Relaxed crystal structures

OsP4 (P21/c), relaxed in r2SCAN:
{"group": "P2_1/c", "cell": {"a": 4.745, "b": 9.416, "c": 7.193, "beta": 100.68}, "sites": [["Os", "4e", 0.9234, 0.1276, 0.8049], ["P", "4e", 0.7188, 0.0379, 0.0532], ["P", "4e", 0.3325, 0.0469, 0.389], ["P", "4e", 0.1472, 0.2117, 0.5517], ["P", "4e", 0.5668, 0.203, 0.2178]]}

OsP4 (C2/c), relaxed in r2SCAN:
{"group": "C2/c", "cell": {"a": 5.169, "b": 10.818, "c": 11.475, "beta": 89.63}, "sites": [["Os", "4c", 0.25, 0.25, 0], ["Os", "4e", 0, 0.9305, 0.25], ["P", "8f", 0.5429, 0.4108, 0.0466], ["P", "8f", 0.5661, 0.0989, 0.0265], ["P", "8f", 0.1975, 0.2682, 0.2093], ["P", "8f", 0.1955, 0.581, 0.2149]]}

RuOsP8 (P21), relaxed in r2SCAN:
{"group": "P2_1", "cell": {"a": 4.745, "b": 9.404, "c": 7.188, "beta": 100.74}, "sites": [["Os", "2a", 0.9235, 0.1276, 0.5564], ["Ru", "2a", 0.076, 0.8731, 0.9442], ["P", "2a", 0.7174, 0.0382, 0.8046], ["P", "2a", 0.2808, 0.962, 0.698], ["P", "2a", 0.3303, 0.0487, 0.1389], ["P", "2a", 0.6662, 0.9539, 0.3608], ["P", "2a", 0.1473, 0.2128, 0.3034], ["P", "2a", 0.852, 0.7889, 0.1986], ["P", "2a", 0.5665, 0.2038, 0.9697], ["P", "2a", 0.4323, 0.7976, 0.5314]]}

OsP4H4 (C2/m), relaxed in r2SCAN:
{"group": "C2/m", "cell": {"a": 11.771, "b": 3.701, "c": 4.988, "beta": 101.78}, "sites": [["Os", "2a", 0, 0, 0], ["P", "4i", 0.9638, 0.5, 0.6882], ["P", "4i", 0.1904, 0, 0.9423], ["H", "4i", 0.8475, 0.5, 0.5398], ["H", "4i", 0.2005, 0, 0.6659]]}

OsGeP4 (C2/c), relaxed in r2SCAN:
{"group": "C2/c", "cell": {"a": 11.412, "b": 4.831, "c": 7.309, "beta": 103.51}, "sites": [["Os", "4c", 0.25, 0.25, 0], ["Ge", "4e", 0, 0.1352, 0.25], ["P", "8f", 0.337, 0.4176, 0.3147], ["P", "8f", 0.4079, 0.9299, 1.0137]]}

OsP4 (P41212), no spin, relaxed in r2SCAN:
{"group": "P4_12_12", "cell": {"a": 4.707, "c": 14.018}, "sites": [["Os", "4a", 0.3128, 0.3128, 0], ["P", "8b", 0.4677, 0.6225, 0.1245], ["P", "8b", 0.6665, 0.9627, 0.0444]]}

OsP3 (P-1), relaxed in r2SCAN:
{"group": "P-1", "cell": {"a": 5.913, "b": 8.142, "c": 5.965, "alpha": 111.68, "beta": 107.25, "gamma": 96.75}, "sites": [["Os", "2i", 0.7238, 0.4561, 0.5906], ["Os", "2i", 0.7718, 0.8726, 0.3014], ["P", "2i", 0.339, 0.8408, 0.1221], ["P", "2i", 0.8071, 0.9492, 0.9774], ["P", "2i", 0.8297, 0.1809, 0.6006], ["P", "2i", 0.3231, 0.264, 0.4267], ["P", "2i", 0.847, 0.4164, 0.2328], ["P", "2i", 0.319, 0.4408, 0.994]]}

OsP4 (P-1), no spin, relaxed in r2SCAN:
{"group": "P-1", "cell": {"a": 6.034, "b": 5.569, "c": 5.837, "alpha": 122.31, "beta": 103.1, "gamma": 94.46}, "sites": [["Os", "1a", 0, 0, 0], ["Os", "1e", 0.5, 0.5, 0], ["P", "2i", 0.1089, 0.5626, 0.8983], ["P", "2i", 0.5933, 0.6916, 0.7406], ["P", "2i", 0.0533, 0.8493, 0.554], ["P", "2i", 0.5667, -0.0116, 0.3317]]}

OsP4 (C2/m), no spin, relaxed in r2SCAN:
{"group": "C2/m", "cell": {"a": 9.618, "b": 3.722, "c": 4.706, "beta": 106.94}, "sites": [["Os", "2a", 0, 0, 0], ["P", "4i", 0.2291, 0, 0.3437], ["P", "4i", 0.44, 0, 0.256]]}

OsBP5 (Pc), relaxed in r2SCAN:
{"group": "Pc", "cell": {"a": 7.18, "b": 4.645, "c": 7.139, "beta": 121.55}, "sites": [["Os", "2a", 0, 0.7452, 0], ["B", "2a", 0.4298, 0.1352, 0.0627], ["P", "2a", 0.1779, 0.9378, 0.8237], ["P", "2a", 0.2881, 0.3946, 0.1774], ["P", "2a", 0.5589, 0.6435, 0.4391], ["P", "2a", 0.6977, 0.9382, 0.297], ["P", "2a", 0.8424, 0.4226, 0.6977]]}
